Relaxed structures from a DFT study of these cases:
- a 2-atom Mo cluster on α-cristobalite SiO2(101) with 2.4 OSiMe3 and 2.4 OH per nm²
- a single Mo adatom on α-cristobalite SiO2(101) with 2.4 OSiMe3 and 2.4 OH per nm²
- a 3-atom Mo cluster on α-cristobalite SiO2(101) with 2.4 OSiMe3 and 2.4 OH per nm²
- a 4-atom Mo cluster on α-cristobalite SiO2(101) with 2.4 OSiMe3 and 2.4 OH per nm²
- a 5-atom Mo cluster on α-cristobalite SiO2(101) with 2.4 OSiMe3 and 2.4 OH per nm²
- a 6-atom Mo cluster on α-cristobalite SiO2(101) with 2.4 OSiMe3 and 2.4 OH per nm²

They can include metastable forms and reference structures, such as a clean host or a free molecule. Learned potentials proposed many of the starting structures, and made any amorphous part.

A slab (C12H48Mo3O64Si36, net moment 2 μB), relaxed in rev-vdW-DF2 with the first 40 atoms held:
163
Lattice="12.8567 0 0 -2.0524 12.6918 0 0 0 30.6" pbc="T T F"
H 7.08 2.814 2
H 3.353 5.987 2
H -0.375 9.16 2
H 8.755 12.333 2
H 1.73 0.184 2.474
H 10.859 3.357 2.474
H 7.132 6.53 2.474
H 3.405 9.703 2.474
O 5.86 1.102 3.332
O 2.133 4.275 3.332
O 11.262 7.448 3.332
O 7.535 10.621 3.332
Si 6.589 2.542 3.355
Si 2.862 5.715 3.355
Si -0.866 8.888 3.355
Si 8.264 12.061 3.355
Si 2.254 0.294 3.843
O 9.266 0.518 3.774
Si 11.383 3.467 3.843
O 5.539 3.691 3.774
Si 7.656 6.64 3.843
O 1.812 6.864 3.774
Si 3.929 9.813 3.843
O 10.942 10.037 3.774
O 0 2.816 3.898
O 9.129 5.989 3.898
O 5.402 9.162 3.898
O 1.675 12.335 3.898
Si 5.232 0.017 4.345
O 2.383 1.84 4.29
Si 1.505 3.19 4.345
O 11.512 5.013 4.29
Si 10.634 6.363 4.345
O 7.785 8.186 4.29
Si 6.907 9.536 4.345
O 4.058 11.358 4.29
O 7.806 2.577 4.414
O 4.078 5.75 4.414
O 0.351 8.923 4.414
O 9.48 12.096 4.414
Si 9.104 1.718 4.859
O 10.418 2.671 4.894
Si 5.377 4.889 4.863
O 6.69 5.844 4.892
Si 1.648 8.067 4.852
O 2.966 9.014 4.893
Si 10.78 11.229 4.879
O -0.767 12.192 4.891
O 10.682 7.003 5.84
O 6.973 10.169 5.847
O 5.265 0.619 5.86
O 1.513 3.809 5.863
O 8.861 1.124 6.348
O 1.382 7.469 6.332
O 5.156 4.289 6.355
O 10.607 10.622 6.383
O 5.823 8.25 7.219
O 0.453 1.894 7.326
O 9.571 5.083 7.257
Si 10.217 6.574 7.332
Si 6.471 9.736 7.328
O 2.081 11.422 7.319
Si 4.794 0.216 7.367
Si 1.087 3.389 7.378
O 3.607 6.874 7.64
O 11.066 0.559 7.716
Si 9.569 1.168 7.809
O 7.35 3.739 7.76
Si 5.847 4.345 7.826
Si 2.118 7.508 7.774
O 3.701 1.295 7.889
O 9.092 7.617 7.869
O -0.129 10.052 7.949
Si -1.629 10.676 7.895
O 5.343 10.782 7.85
O -0.051 4.394 7.986
Si 8.841 4.078 8.315
Si 5.069 7.24 8.252
O 6.069 0.286 8.379
Si 12.53 0.895 8.353
O 9.675 2.685 8.401
O 2.356 3.485 8.388
O 5.94 5.875 8.395
O 11.479 6.638 8.351
O 2.24 9.014 8.383
O 7.69 9.785 8.402
Si 1.396 10.421 8.412
O -1.556 12.196 8.462
O 8.686 0.26 8.818
O 4.964 3.457 8.847
O 1.253 6.591 8.784
Si 3.602 2.563 8.899
Si -0.13 5.743 8.893
Si 8.94 8.871 8.898
O 10.284 9.789 8.889
Si 5.271 12.061 8.857
O 4.949 7.88 9.75
O 8.839 4.701 9.827
H 4.499 8.741 9.828
O 12.428 1.511 9.861
H 8.448 5.585 9.938
O 1.535 11.136 9.86
H 11.969 2.36 9.974
H -0.136 8.486 10.162
O 3.394 2.085 10.427
O 8.67 8.277 10.378
O 5.103 11.528 10.379
O -0.326 5.425 10.477
H 0.921 10.976 10.628
H 7.51 1.921 10.916
H 5.772 1.539 11.016
H 2.442 6.823 11.141
C -0.557 8.214 11.139
H 11.208 8.306 11.074
H 4.133 5.037 11.27
H 0.948 3.756 11.401
C 6.735 1.44 11.537
H 6.201 9.659 11.608
Si 0.016 6.525 11.713
Si 5.129 12.347 11.842
H 7.593 12.612 11.838
Si 3.201 2.795 11.927
H 5.388 3.932 11.868
H -0.104 8.914 11.916
C 4.354 4.271 12.029
H 5.757 7.983 11.986
Si 8.215 8.242 11.982
H 0.868 2.143 12.143
H 9.224 5.944 12.149
C 1.848 6.666 12.053
C 1.387 3.115 12.175
H 7.45 5.905 12.247
C 6.454 8.795 12.235
H 2.909 11.444 12.311
H 9.442 10.371 12.36
H 6.686 2 12.483
Mo -1.017 10.701 12.526
H 2.243 5.793 12.585
C 8.349 6.466 12.557
C 6.844 12.317 12.593
H 1.997 7.545 12.708
H 3.342 0.538 12.802
C 9.368 9.411 12.918
C 3.87 11.405 12.878
H 4.303 4.75 13.02
H 4.193 10.355 12.97
H 7.134 11.344 13.007
H 10.367 8.958 13.087
C 3.641 1.523 13.236
H 1.199 3.568 13.161
H 10.931 5.928 13.193
C -0.836 5.993 13.285
H 6.309 9.072 13.293
H 8.949 0.365 13.407
H 4.697 1.448 13.525
Mo 1.218 10.321 13.5
H -0.469 5.013 13.62
H 8.402 6.417 13.656
H 8.971 9.665 13.912
H 3.722 11.83 13.882
H 3.051 1.736 14.146
H -0.603 6.731 14.072
Mo -0.002 11.921 14.103

A slab (C12H48Mo3O64Si36, net moment 2 μB), relaxed in PBEsol with the first 40 atoms held:
163
Lattice="12.8567 0 0 -2.0524 12.6918 0 0 0 30.6" pbc="T T F"
H 7.08 2.814 2
H 3.353 5.987 2
H -0.375 9.16 2
H 8.755 12.333 2
H 1.73 0.184 2.474
H 10.859 3.357 2.474
H 7.132 6.53 2.474
H 3.405 9.703 2.474
O 5.86 1.102 3.332
O 2.133 4.275 3.332
O 11.262 7.448 3.332
O 7.535 10.621 3.332
Si 6.589 2.542 3.355
Si 2.862 5.715 3.355
Si -0.866 8.888 3.355
Si 8.264 12.061 3.355
Si 2.254 0.294 3.843
O 9.266 0.518 3.774
Si 11.383 3.467 3.843
O 5.539 3.691 3.774
Si 7.656 6.64 3.843
O 1.812 6.864 3.774
Si 3.929 9.813 3.843
O 10.942 10.037 3.774
O 0 2.816 3.898
O 9.129 5.989 3.898
O 5.402 9.162 3.898
O 1.675 12.335 3.898
Si 5.232 0.017 4.345
O 2.383 1.84 4.29
Si 1.505 3.19 4.345
O 11.512 5.013 4.29
Si 10.634 6.363 4.345
O 7.785 8.186 4.29
Si 6.907 9.536 4.345
O 4.058 11.358 4.29
O 7.806 2.577 4.414
O 4.078 5.75 4.414
O 0.351 8.923 4.414
O 9.48 12.096 4.414
Si 9.107 1.722 4.848
O 10.419 2.67 4.882
Si 5.379 4.891 4.859
O 6.688 5.846 4.881
Si 1.651 8.067 4.856
O 2.961 9.02 4.883
Si 10.78 11.232 4.858
O -0.772 12.195 4.886
O 5.266 0.64 5.846
O 10.686 7 5.84
O 1.527 3.767 5.87
O 6.936 10.157 5.854
O 8.887 1.134 6.337
O 10.577 10.595 6.334
O 5.171 4.308 6.355
O 1.434 7.5 6.359
O 9.626 5.064 7.232
Si 10.231 6.564 7.336
O 5.806 8.272 7.27
O 2.082 11.485 7.321
Si 4.836 0.26 7.361
Si 1.147 3.435 7.412
Si 6.489 9.741 7.361
O 0.497 1.951 7.498
O 11.097 0.613 7.707
O 7.379 3.794 7.739
Si 9.589 1.2 7.794
Si 5.871 4.372 7.821
O 3.604 6.923 7.759
Si 2.122 7.563 7.827
O -0.106 10.058 7.799
Si -1.632 10.615 7.822
O 3.741 1.311 7.925
O 9.079 7.56 7.889
O 0.041 4.486 7.952
O 5.391 10.778 7.957
O 6.12 0.298 8.341
Si 8.869 4.101 8.303
Si 5.089 7.266 8.325
Si 1.373 10.447 8.338
Si 12.552 0.853 8.359
O 9.688 2.704 8.386
O 2.44 3.536 8.378
O 5.941 5.889 8.399
O 11.487 6.649 8.358
O 2.244 9.083 8.407
O 7.748 9.765 8.379
O -1.548 12.149 8.358
O 8.733 0.278 8.795
O 5.028 3.457 8.848
O 10.343 9.691 8.806
Si 3.656 2.596 8.922
Si -0.113 5.785 8.913
O 1.22 6.712 8.861
Si 8.965 8.829 8.91
Si 5.312 12.105 8.899
O 8.898 4.714 9.806
O 5.062 7.86 9.838
O 1.362 11.07 9.875
O 12.461 1.212 9.976
H 8.385 5.518 9.996
H 4.761 8.774 9.973
H 0.995 11.985 10.004
H 12.338 2.127 10.292
O 3.411 2.093 10.428
O -0.328 5.331 10.45
O 8.722 8.293 10.401
O 5.114 11.721 10.45
H -0.169 8.246 10.601
H 7.636 2.165 10.699
H 5.928 1.784 11.045
H 10.959 8.047 11.049
H 3.753 5.121 11.18
H 6.702 6.105 11.316
H 6.457 9.963 11.336
H 9.819 0.522 11.37
C 6.953 1.721 11.441
C -0.867 7.955 11.418
Mo -1.831 12.09 11.378
H 0.882 3.554 11.467
Mo -0.215 10.382 11.454
H 5.204 4.218 11.686
H 2.083 6.82 11.782
Si 5.411 12.659 11.83
C 4.146 4.41 11.924
Si -0.318 6.225 11.877
Si 8.039 8.115 11.93
Si 3.214 2.793 11.951
H 8.26 5.597 12.065
C 7.456 6.349 12.084
C 9.294 0.014 12.197
C 1.385 2.954 12.243
H 5.642 8.643 12.21
C 6.568 9.236 12.152
H 0.96 1.925 12.279
H 7.012 2.349 12.346
H 7.712 11.722 12.341
H -0.729 8.573 12.365
C 1.398 6.443 12.558
H 10.385 5.268 12.651
H 4.109 4.905 12.908
H 3.34 11.812 12.91
H 1.828 5.525 12.977
H 9.825 9.464 13.039
H 3.502 0.634 13.096
H 9.475 0.604 13.112
C 11.407 5.342 13.055
H 6.948 6.247 13.058
H 6.676 9.802 13.091
C 3.906 1.66 13.249
H 1.179 3.414 13.223
H 11.774 4.319 13.233
C 9.303 8.505 13.236
Mo -0.607 11.594 13.162
C 4.405 11.882 13.186
H 5.003 1.609 13.252
H 1.356 7.206 13.356
H 10.061 7.718 13.351
H 4.761 10.864 13.401
H 11.364 5.859 14.027
H 4.476 12.468 14.117
H 3.572 1.999 14.243
H 8.781 8.601 14.202

A slab (C12H48Mo3O64Si36, net moment 2 μB), relaxed in rev-vdW-DF2 with the first 40 atoms held:
163
Lattice="12.8567 0 0 -2.0524 12.6918 0 0 0 30.6" pbc="T T F"
H 7.08 2.814 2
H 3.353 5.987 2
H -0.375 9.16 2
H 8.755 12.333 2
H 1.73 0.184 2.474
H 10.859 3.357 2.474
H 7.132 6.53 2.474
H 3.405 9.703 2.474
O 5.86 1.102 3.332
O 2.133 4.275 3.332
O 11.262 7.448 3.332
O 7.535 10.621 3.332
Si 6.589 2.542 3.355
Si 2.862 5.715 3.355
Si -0.866 8.888 3.355
Si 8.264 12.061 3.355
Si 2.254 0.294 3.843
O 9.266 0.518 3.774
Si 11.383 3.467 3.843
O 5.539 3.691 3.774
Si 7.656 6.64 3.843
O 1.812 6.864 3.774
Si 3.929 9.813 3.843
O 10.942 10.037 3.774
O 0 2.816 3.898
O 9.129 5.989 3.898
O 5.402 9.162 3.898
O 1.675 12.335 3.898
Si 5.232 0.017 4.345
O 2.383 1.84 4.29
Si 1.505 3.19 4.345
O 11.512 5.013 4.29
Si 10.634 6.363 4.345
O 7.785 8.186 4.29
Si 6.907 9.536 4.345
O 4.058 11.358 4.29
O 7.806 2.577 4.414
O 4.078 5.75 4.414
O 0.351 8.923 4.414
O 9.48 12.096 4.414
Si 9.105 1.72 4.853
O 10.421 2.67 4.892
Si 5.379 4.889 4.865
O 6.689 5.848 4.891
Si 1.649 8.064 4.862
O 2.963 9.019 4.893
Si 10.778 11.228 4.866
O -0.77 12.194 4.895
O 5.26 0.653 5.843
O 10.686 7.012 5.839
O 1.537 3.785 5.867
O 6.926 10.162 5.859
O 8.869 1.115 6.335
O 10.574 10.575 6.34
O 5.179 4.286 6.359
O 1.42 7.483 6.361
O 9.584 5.086 7.221
Si 10.204 6.587 7.331
O 5.781 8.28 7.281
O 2.064 11.48 7.311
Si 4.805 0.268 7.351
O 0.451 1.952 7.441
Si 1.111 3.438 7.397
Si 6.459 9.757 7.366
O 11.086 0.547 7.69
Si 9.591 1.176 7.785
O 7.378 3.748 7.786
Si 5.871 4.349 7.832
O 3.594 6.884 7.757
Si 2.113 7.539 7.83
O -0.114 10.02 7.829
Si -1.633 10.612 7.831
O 3.688 1.311 7.898
O -0.008 4.494 7.913
O 9.053 7.601 7.865
O 5.351 10.801 7.949
Si 12.546 0.839 8.33
O 9.736 2.696 8.347
Si 8.886 4.083 8.301
Si 5.078 7.245 8.325
Si 1.375 10.433 8.339
O -1.511 12.158 8.332
O 6.076 0.325 8.351
O 2.382 3.53 8.403
O 5.957 5.879 8.391
O 11.452 6.662 8.37
O 2.254 9.068 8.402
O 7.709 9.792 8.403
O 8.706 0.294 8.801
O 4.987 3.45 8.844
O 10.315 9.724 8.832
Si 3.613 2.586 8.917
Si -0.147 5.778 8.905
O 1.198 6.698 8.865
Si 8.936 8.851 8.916
Si 5.276 12.127 8.899
O 8.955 4.69 9.811
O 5.038 7.83 9.847
O 12.437 1.244 9.939
O 1.355 11.059 9.879
H 8.438 5.488 10.018
H 4.629 8.698 10.004
H 1.216 12.026 9.997
H 12.172 2.147 10.202
O 3.387 2.054 10.424
O -0.356 5.297 10.434
O 8.69 8.277 10.397
O 5.072 11.768 10.458
H 7.562 2.218 10.576
H -0.22 8.248 10.631
H 5.878 1.848 11.012
H 3.593 5.141 11.005
H 10.897 7.987 10.961
H 6.633 6.109 11.199
H 6.388 9.926 11.225
H 9.775 0.746 11.329
C 6.916 1.805 11.366
H 0.814 3.493 11.43
C -0.957 7.914 11.391
H 5.093 4.332 11.518
Mo -0.308 10.476 11.536
Mo 10.875 12.124 11.515
Si 7.452 0.064 11.803
C 4.036 4.49 11.776
Si 3.174 2.834 11.917
Si -0.41 6.183 11.87
H 1.995 6.79 11.877
Si 7.963 8.103 11.91
C 7.32 6.347 12.026
C 9.299 0.145 12.12
H 8.108 5.584 12.085
C 6.544 9.299 12.11
H 7.013 2.472 12.238
C 1.339 2.936 12.218
H 7.754 11.861 12.152
H 0.946 1.9 12.273
H -0.898 8.533 12.328
H 5.606 8.76 12.314
H 10.275 5.181 12.529
C 1.274 6.436 12.631
H 4.002 5.037 12.731
H 3.374 11.874 12.934
C 11.274 5.257 12.984
H 6.73 6.263 12.953
H 6.743 9.964 12.961
H 9.495 0.65 13.08
H 11.645 4.234 13.146
H 1.69 5.545 13.114
H 9.702 9.401 13.139
H 3.617 0.76 13.185
H 1.123 3.408 13.188
C 4.43 12.015 13.212
C 3.926 1.817 13.284
H 5.02 1.866 13.322
C 9.195 8.427 13.269
Mo -0.665 11.594 13.298
H 1.185 7.23 13.392
H 9.961 7.648 13.365
H 4.831 11.033 13.499
H 11.177 5.74 13.968
H 4.462 12.664 14.101
H 3.534 2.18 14.248
H 8.641 8.464 14.222

A slab (C12H48Mo4O64Si36), relaxed in r2SCAN+rVV10 with the first 40 atoms held:
164
Lattice="12.8567 0 0 -2.0524 12.6918 0 0 0 30.6" pbc="T T F"
H 7.08 2.814 2
H 3.353 5.987 2
H -0.375 9.16 2
H 8.755 12.333 2
H 1.73 0.184 2.474
H 10.859 3.357 2.474
H 7.132 6.53 2.474
H 3.405 9.703 2.474
O 5.86 1.102 3.332
O 2.133 4.275 3.332
O 11.262 7.448 3.332
O 7.535 10.621 3.332
Si 6.589 2.542 3.355
Si 2.862 5.715 3.355
Si -0.866 8.888 3.355
Si 8.264 12.061 3.355
Si 2.254 0.294 3.843
O 9.266 0.518 3.774
Si 11.383 3.467 3.843
O 5.539 3.691 3.774
Si 7.656 6.64 3.843
O 1.812 6.864 3.774
Si 3.929 9.813 3.843
O 10.942 10.037 3.774
O 0 2.816 3.898
O 9.129 5.989 3.898
O 5.402 9.162 3.898
O 1.675 12.335 3.898
Si 5.232 0.017 4.345
O 2.383 1.84 4.29
Si 1.505 3.19 4.345
O 11.512 5.013 4.29
Si 10.634 6.363 4.345
O 7.785 8.186 4.29
Si 6.907 9.536 4.345
O 4.058 11.358 4.29
O 7.806 2.577 4.414
O 4.078 5.75 4.414
O 0.351 8.923 4.414
O 9.48 12.096 4.414
Si 9.104 1.727 4.826
Si 5.374 4.891 4.847
Si 1.647 8.064 4.843
O 10.412 2.671 4.863
O 6.68 5.843 4.864
O 2.952 9.018 4.868
Si 10.776 11.236 4.853
O -0.771 12.184 4.864
O 5.301 0.622 5.843
O 1.591 3.81 5.835
O 10.687 7.003 5.832
O 6.872 10.133 5.858
O 8.877 1.138 6.3
O 5.167 4.284 6.327
O 1.429 7.47 6.327
O 10.568 10.656 6.347
O 9.545 5.082 7.147
O 0.569 1.837 7.21
Si 4.886 0.194 7.34
Si 1.164 3.335 7.315
Si 10.235 6.536 7.311
O 2.186 11.396 7.271
O 5.833 8.251 7.367
Si 6.488 9.725 7.38
O 11.13 0.634 7.587
Si 9.633 1.207 7.717
O 7.35 3.738 7.728
O 3.602 6.912 7.737
O -0.113 10.159 7.749
Si 5.846 4.323 7.792
Si 2.095 7.467 7.796
Si -1.639 10.69 7.828
O 3.756 1.202 7.89
O 0.013 4.324 7.861
O 9.153 7.567 7.917
O 5.431 10.756 8.05
Si 12.579 0.917 8.241
Si 8.85 4.085 8.217
O 6.145 0.254 8.343
O 9.705 2.718 8.296
O 2.406 3.399 8.341
O 11.498 6.496 8.31
O 7.816 9.79 8.292
Si 1.391 10.4 8.25
O 5.923 5.835 8.358
Si 5.068 7.216 8.357
O 2.131 8.981 8.397
O -1.582 12.19 8.432
O 8.789 0.281 8.709
O 4.985 3.392 8.785
Si -0.111 5.611 8.834
O 1.221 6.531 8.768
O 10.377 9.733 8.815
Si 3.644 2.493 8.865
Si 9.007 8.871 8.867
Si 5.376 12.129 8.903
O 12.485 1.603 9.703
O 8.897 4.74 9.701
H 12.206 2.522 9.777
O 1.436 11.007 9.79
H 8.294 5.466 9.892
O 5.034 7.743 9.871
H 1.099 11.888 9.999
H 7.664 2.425 10.286
O -0.31 5.067 10.331
H 4.295 8.218 10.331
O 3.414 1.949 10.356
O 8.677 8.41 10.365
O 5.293 11.952 10.506
H -0.346 8.002 10.647
H 10.794 7.637 10.844
H 10.155 1.049 10.938
H 6.101 1.984 10.966
H 6.618 6.193 11.034
H 3.258 4.952 11.085
H 5.924 9.459 11.128
C 7.169 2.042 11.179
C -1.091 7.583 11.332
H 4.854 4.333 11.521
Mo 2.136 9.751 11.513
Si 7.864 0.381 11.643
H 0.742 3.079 11.631
C 9.723 0.456 11.744
H 8.136 12.159 11.705
C 3.8 4.343 11.815
Si -0.607 5.849 11.785
Si 7.919 8.161 11.81
Si 3.163 2.594 11.881
H 10.071 4.704 11.928
C 7.246 6.431 11.896
H 7.325 2.778 11.973
H 8.033 5.683 12.008
C 6.53 9.389 12.039
H 1.03 1.4 12.075
H -1.098 8.243 12.201
C 1.351 2.428 12.258
H 6.931 10.364 12.315
H 1.724 6.457 12.351
C 10.913 4.849 12.607
Mo 4.085 9.981 12.607
H 10.02 0.92 12.69
H 3.729 4.853 12.778
C 0.913 5.913 12.844
H 6.596 6.356 12.773
H 3.967 0.504 12.928
H 11.303 3.861 12.87
H 5.965 8.939 12.895
C 4.11 1.576 13.112
H 5.179 1.785 13.091
H 1.273 4.932 13.146
H 9.637 9.411 13.081
C 9.101 8.469 13.213
H 4.068 12.236 13.247
H 1.146 2.664 13.305
H 9.836 7.673 13.326
C 5.142 12.495 13.286
H 10.552 5.314 13.528
Mo 1.29 10.045 13.523
H 0.671 6.483 13.747
H 5.702 11.659 13.721
H 7.254 0.606 14.027
H 3.751 1.786 14.123
H 8.532 8.534 14.145
Mo 3.044 8.958 14.262

A slab (C12H48Mo4O64Si36), relaxed in r2SCAN+rVV10 with the first 40 atoms held:
164
Lattice="12.8567 0 0 -2.0524 12.6918 0 0 0 30.6" pbc="T T F"
H 7.08 2.814 2
H 3.353 5.987 2
H -0.375 9.16 2
H 8.755 12.333 2
H 1.73 0.184 2.474
H 10.859 3.357 2.474
H 7.132 6.53 2.474
H 3.405 9.703 2.474
O 5.86 1.102 3.332
O 2.133 4.275 3.332
O 11.262 7.448 3.332
O 7.535 10.621 3.332
Si 6.589 2.542 3.355
Si 2.862 5.715 3.355
Si -0.866 8.888 3.355
Si 8.264 12.061 3.355
Si 2.254 0.294 3.843
O 9.266 0.518 3.774
Si 11.383 3.467 3.843
O 5.539 3.691 3.774
Si 7.656 6.64 3.843
O 1.812 6.864 3.774
Si 3.929 9.813 3.843
O 10.942 10.037 3.774
O 0 2.816 3.898
O 9.129 5.989 3.898
O 5.402 9.162 3.898
O 1.675 12.335 3.898
Si 5.232 0.017 4.345
O 2.383 1.84 4.29
Si 1.505 3.19 4.345
O 11.512 5.013 4.29
Si 10.634 6.363 4.345
O 7.785 8.186 4.29
Si 6.907 9.536 4.345
O 4.058 11.358 4.29
O 7.806 2.577 4.414
O 4.078 5.75 4.414
O 0.351 8.923 4.414
O 9.48 12.096 4.414
Si 9.104 1.723 4.831
Si 5.378 4.893 4.849
Si 1.647 8.068 4.841
Si 10.776 11.23 4.846
O 10.41 2.672 4.865
O 6.681 5.849 4.863
O 2.957 9.014 4.864
O -0.78 12.19 4.867
O 5.26 0.627 5.84
O 1.573 3.833 5.826
O 10.669 6.987 5.842
O 6.93 10.172 5.84
O 8.882 1.114 6.3
O 5.211 4.306 6.343
O 1.413 7.491 6.326
O 10.574 10.574 6.313
Si 4.788 0.271 7.346
O 0.344 2.038 7.25
Si 1.079 3.475 7.314
O 9.495 5.167 7.282
Si 10.205 6.615 7.343
O 5.782 8.328 7.263
Si 6.455 9.794 7.337
O 2.053 11.501 7.326
O 11.059 0.567 7.704
Si 9.577 1.206 7.747
O 3.577 6.938 7.709
O 3.723 1.379 7.836
Si 5.829 4.398 7.835
O -0.007 4.555 7.808
Si 2.099 7.583 7.782
O -0.124 10.064 7.802
Si -1.592 10.715 7.767
O 7.327 3.796 7.891
O 9.137 7.705 7.886
O 5.377 10.845 7.918
O -1.462 12.283 8.12
Si 12.549 0.914 8.194
O 9.718 2.735 8.247
O 6.057 0.326 8.342
Si 8.857 4.1 8.32
O 5.912 5.937 8.346
Si 5.045 7.299 8.272
O 2.242 9.099 8.323
O 2.296 3.491 8.364
O 11.449 6.653 8.368
O 7.713 9.829 8.355
Si 1.355 10.464 8.36
O 8.669 0.362 8.757
O 4.888 3.553 8.827
Si -0.12 5.791 8.841
O 1.194 6.73 8.804
O 10.324 9.897 8.834
Si 3.569 2.615 8.864
Si 8.968 8.97 8.872
Si 5.272 12.162 8.859
O 12.551 1.445 9.761
O 9.009 4.62 9.845
O 4.994 7.914 9.776
O 1.328 11.084 9.841
H 12.358 2.374 9.942
H 4.478 8.717 9.906
H 8.349 5.223 10.2
O -0.267 5.227 10.341
H 0.454 11.208 10.306
O 3.325 2.099 10.355
O 8.819 8.547 10.417
O 5.135 11.789 10.417
H 7.357 2.255 10.492
H 6.784 6.251 10.532
H -0.332 8.244 10.643
H 10.873 7.658 10.93
H 5.778 1.699 11.043
Mo 10.82 10.518 11.11
H 9.727 1.215 11.246
C 6.829 1.776 11.32
H 6.22 9.817 11.281
H 3.845 4.951 11.433
C -0.992 7.75 11.367
H 7.96 12.183 11.518
Mo 10.794 12.596 11.474
H 0.954 3.531 11.603
C 7.117 6.45 11.551
H 2.036 6.858 11.638
Si 7.574 0.111 11.699
C 9.421 0.355 11.85
H 5.278 3.989 11.778
Si -0.289 6.084 11.783
Si 7.953 8.103 11.788
Si 3.231 2.606 11.932
H 7.742 5.632 11.924
C 4.244 4.164 12.079
H 6.914 2.437 12.187
H 6.205 6.436 12.154
C 6.75 9.451 12.16
H -1.037 8.393 12.259
H 3.967 0.319 12.402
C 1.458 2.936 12.366
C 1.424 6.411 12.427
H 0.918 1.987 12.498
H 10.509 4.954 12.509
H 7.287 10.292 12.607
H 1.949 5.541 12.813
H 9.7 0.56 12.888
C 11.504 5.093 12.94
H 6.008 9.1 12.883
C 3.855 1.219 13.017
Mo -0.305 11.348 12.971
H 3.782 11.676 13.047
H 11.927 4.103 13.114
H 4.247 4.548 13.103
H 1.348 7.147 13.234
H 9.771 7.08 13.168
C 9.102 7.936 13.234
C 4.79 12.05 13.235
H 1.39 3.465 13.32
H 9.715 8.845 13.348
H 4.819 1.424 13.483
H 5.393 11.224 13.607
H 3.131 1.008 13.814
Mo 10.631 11.283 13.755
H 11.396 5.585 13.909
H 6.779 0.106 14.029
H 8.495 7.819 14.138

A slab (C12H48Mo4O64Si36), relaxed in r2SCAN+rVV10 with the first 40 atoms held:
164
Lattice="12.8567 0 0 -2.0524 12.6918 0 0 0 30.6" pbc="T T F"
H 7.08 2.814 2
H 3.353 5.987 2
H -0.375 9.16 2
H 8.755 12.333 2
H 1.73 0.184 2.474
H 10.859 3.357 2.474
H 7.132 6.53 2.474
H 3.405 9.703 2.474
O 5.86 1.102 3.332
O 2.133 4.275 3.332
O 11.262 7.448 3.332
O 7.535 10.621 3.332
Si 6.589 2.542 3.355
Si 2.862 5.715 3.355
Si -0.866 8.888 3.355
Si 8.264 12.061 3.355
Si 2.254 0.294 3.843
O 9.266 0.518 3.774
Si 11.383 3.467 3.843
O 5.539 3.691 3.774
Si 7.656 6.64 3.843
O 1.812 6.864 3.774
Si 3.929 9.813 3.843
O 10.942 10.037 3.774
O 0 2.816 3.898
O 9.129 5.989 3.898
O 5.402 9.162 3.898
O 1.675 12.335 3.898
Si 5.232 0.017 4.345
O 2.383 1.84 4.29
Si 1.505 3.19 4.345
O 11.512 5.013 4.29
Si 10.634 6.363 4.345
O 7.785 8.186 4.29
Si 6.907 9.536 4.345
O 4.058 11.358 4.29
O 7.806 2.577 4.414
O 4.078 5.75 4.414
O 0.351 8.923 4.414
O 9.48 12.096 4.414
Si 9.101 1.728 4.823
Si 5.375 4.892 4.846
Si 1.637 8.059 4.825
O -0.779 12.179 4.849
O 10.411 2.666 4.866
O 6.682 5.845 4.866
O 2.948 9.009 4.867
Si 10.77 11.214 4.923
O 5.29 0.605 5.849
O 1.654 3.951 5.775
O 10.699 6.97 5.838
O 6.901 10.145 5.857
O 8.807 1.176 6.307
O 5.197 4.303 6.341
O 1.357 7.362 6.254
O 10.571 10.682 6.446
O 0.059 2.42 6.959
O 5.473 8.338 7.106
Si 1.027 3.69 7.23
O 9.555 5.013 7.177
Si 10.118 6.532 7.267
Si 6.296 9.72 7.292
Si 4.773 0.354 7.354
O 1.902 11.663 7.427
O 11.031 0.683 7.599
Si 9.521 1.215 7.739
O 0.079 4.882 7.74
O 8.869 7.477 7.661
Si 2.022 7.573 7.695
O 3.78 1.548 7.752
Si 5.784 4.46 7.838
O 3.424 6.772 7.773
O -0.174 10.029 7.785
O -1.309 12.659 7.753
Si 12.54 1.158 7.863
O 7.274 3.843 7.931
O 2.323 9.141 7.911
O 5.264 10.821 7.881
Si -1.655 10.799 8.023
Si 4.897 7.294 8.201
Si 1.329 10.391 8.209
O 2.17 3.488 8.349
Si 8.822 4.116 8.315
O 5.874 6.016 8.283
O 6.032 0.346 8.378
O 9.576 2.688 8.408
O 11.245 6.71 8.417
O 7.452 9.553 8.411
O 8.688 0.243 8.705
Si 3.507 2.711 8.827
Si -0.219 6.013 8.847
Si 8.747 8.642 8.773
O 10.065 9.585 8.76
Si 5.238 12.132 8.828
O 4.784 3.71 8.86
O 1.004 7.079 8.851
O -0.1 1.652 9.45
O 4.845 7.975 9.677
H 4.701 8.924 9.731
O 9.008 4.807 9.771
O 1.669 10.568 9.844
H 12.063 2.122 9.925
H 8.741 5.73 9.871
Mo -1.357 12.289 10.013
O 8.503 7.92 10.216
O 3.295 2.092 10.289
O -0.339 5.407 10.332
H 1.923 9.729 10.259
O 5.14 11.741 10.395
H 8.139 2.123 10.649
Mo 9.816 10.928 10.572
H 6.15 5.899 10.736
H 8.118 12.537 10.725
H 6.332 9.748 11.072
H 6.492 1.863 11.224
Mo 0.431 11.598 11.281
H 0.797 3.362 11.446
H 10.83 7.823 11.387
H -0.311 8.377 11.353
C 7.548 1.69 11.457
C 6.78 6.047 11.613
Si 7.639 7.698 11.639
H 7.467 5.203 11.69
C 7.695 12.298 11.72
Si 5.829 12.561 11.68
Si 2.955 2.245 11.893
Si -0.4 5.981 11.883
H 1.953 6.668 11.901
C -1.055 7.738 11.881
C 6.413 9.073 11.921
Mo -1.312 10.297 11.866
H 3.95 4.516 11.959
H 7.975 11.281 12.046
H 0.57 1.712 12.075
H 5.42 8.659 12.109
C 1.16 2.63 12.169
H 10.33 4.841 12.296
H 10.211 0.289 12.437
H 7.784 2.243 12.371
H 4.253 0.157 12.524
H 5.121 3.306 12.453
C 4.071 3.596 12.535
H 6.128 6.017 12.492
C 1.314 6.109 12.592
C 3.324 0.66 12.826
H 11.675 3.842 12.844
C 11.296 4.864 12.808
H 1.786 5.149 12.782
H 6.704 9.656 12.796
H -1.137 8.04 12.936
H 4.284 11.15 13.005
H 0.411 12.609 12.989
H 9.496 6.888 13.129
C 8.761 7.691 13.125
H 1.004 3.025 13.177
C 5.005 11.937 13.236
H 9.274 8.65 13.25
H 1.288 6.665 13.534
H 3.868 3.827 13.584
H 6.522 0.053 13.741
H 11.135 5.2 13.835
H 3.478 0.917 13.882
H 5.723 11.526 13.948
H 8.114 7.547 13.997
